Relaxed crystal structures

Ni3Pt5 (Cmmm), relaxed in r2SCAN:
{"group": "Cmmm", "cell": {"a": 7.455, "b": 7.707, "c": 3.829}, "sites": [["Ni", "2a", 0, 0, 0], ["Ni", "4j", 0, 0.2552, 0.5], ["Pt", "2b", 0.5, 0, 0], ["Pt", "4e", 0.25, 0.25, 0], ["Pt", "4h", 0.2339, 0, 0.5]]}

Pt2NiGa (I4/mmm), relaxed in r2SCAN:
{"group": "I4/mmm", "cell": {"a": 3.947, "c": 7.087}, "sites": [["Ga", "2a", 0, 0, 0], ["Ni", "2b", 0, 0, 0.5], ["Pt", "4d", 0, 0.5, 0.25]]}

Pt2NiGa (P4/mmm), relaxed in r2SCAN:
{"group": "P4/mmm", "cell": {"a": 3.897, "c": 3.622}, "sites": [["Pt", "2e", 0, 0.5, 0.5], ["Ni", "1a", 0, 0, 0], ["Ga", "1c", 0.5, 0.5, 0]]}

NiPtSi (Pnma), relaxed in r2SCAN:
{"group": "Pnma", "cell": {"a": 6.197, "b": 3.539, "c": 6.89}, "sites": [["Pt", "4c", 0.0472, 0.25, 0.6631], ["Ni", "4c", 0.1286, 0.25, 0.0659], ["Si", "4c", 0.7635, 0.25, 0.1322]]}

NiPtSi (P4/nmm), relaxed in r2SCAN:
{"group": "P4/nmm", "origin": 2, "cell": {"a": 3.553, "c": 6.006}, "sites": [["Ni", "2a", 0.75, 0.25, 0], ["Pt", "2c", 0.25, 0.25, 0.3631], ["Si", "2c", 0.25, 0.25, 0.7561]]}

NiPt2Al3 (P-3m1), relaxed in r2SCAN:
{"group": "P-3m1", "cell": {"a": 4.242, "c": 5.245}, "sites": [["Ni", "1a", 0, 0, 0], ["Pt", "2d", "1/3", "2/3", 0.3195], ["Al", "1b", 0, 0, 0.5], ["Al", "2d", "1/3", "2/3", 0.839]]}

NiPt2Cu (P4/mmm), relaxed in r2SCAN:
{"group": "P4/mmm", "cell": {"a": 3.862, "c": 3.566}, "sites": [["Pt", "2e", 0, 0.5, 0.5], ["Ni", "1a", 0, 0, 0], ["Cu", "1c", 0.5, 0.5, 0]]}

CoNiPt2 (P4/mmm), relaxed in r2SCAN:
{"group": "P4/mmm", "cell": {"a": 3.833, "c": 3.624}, "sites": [["Pt", "2e", 0, 0.5, 0.5], ["Ni", "1a", 0, 0, 0], ["Co", "1c", 0.5, 0.5, 0]]}

NiPt3Si2 (P-4m2), relaxed in r2SCAN:
{"group": "P-4m2", "cell": {"a": 3.658, "c": 6.184}, "sites": [["Ni", "1a", 0, 0, 0], ["Pt", "1b", 0.5, 0.5, 0], ["Pt", "2g", 0, 0.5, 0.3746], ["Si", "2g", 0, 0.5, 0.7484]]}

Pt2NiGa (Fmmm), relaxed in r2SCAN:
{"group": "Fmmm", "cell": {"a": 7.834, "b": 7.825, "c": 7.158}, "sites": [["Pt", "8f", 0.25, 0.25, 0.25], ["Ga", "8g", 0.266, 0, 0], ["Ni", "8h", 0, 0.2686, 0], ["Pt", "8i", 0, 0, 0.2234]]}

Pt2NiGa (Pmmn), relaxed in r2SCAN:
{"group": "Pmmn", "origin": 2, "cell": {"a": 5.539, "b": 4.405, "c": 4.531}, "sites": [["Ga", "2a", 0.25, 0.25, 0.6989], ["Ni", "2b", 0.25, 0.75, 0.2914], ["Pt", "4f", 0.0018, 0.25, 0.2066]]}
